Relaxed crystal structures

Ta4CoRu3 (Im-3m), relaxed in r2SCAN:
{"group": "Im-3m", "cell": {"a": 6.28}, "sites": [["Ta", "8c", 0.25, 0.25, 0.25], ["Co", "2a", 0, 0, 0], ["Ru", "6b", 0, 0.5, 0.5]]}

Ta4CoOs3 (Im-3m), relaxed in r2SCAN:
{"group": "Im-3m", "cell": {"a": 6.304}, "sites": [["Ta", "8c", 0.25, 0.25, 0.25], ["Co", "2a", 0, 0, 0], ["Os", "6b", 0, 0.5, 0.5]]}

Ta4CoRu2Os (I4/mmm), relaxed in r2SCAN:
{"group": "I4/mmm", "cell": {"a": 6.224, "c": 6.428}, "sites": [["Ta", "8f", 0.25, 0.25, 0.25], ["Co", "2a", 0, 0, 0], ["Os", "2b", 0, 0, 0.5], ["Ru", "4c", 0, 0.5, 0]]}

Ta3VCoOs3 (R-3m), relaxed in r2SCAN:
{"group": "R-3m", "cell": {"a": 8.843, "c": 5.397}, "sites": [["Co", "3a", 0, 0, 0], ["V", "3b", 0, 0, 0.5], ["Ta", "9d", 0.5, 0, 0.5], ["Os", "9e", 0.5, 0, 0]]}

Ta3NbCoOs3 (R-3m), relaxed in r2SCAN:
{"group": "R-3m", "cell": {"a": 8.921, "c": 5.458}, "sites": [["Co", "3a", 0, 0, 0], ["Nb", "3b", 0, 0, 0.5], ["Ta", "9d", 0.5, 0, 0.5], ["Os", "9e", 0.5, 0, 0]]}
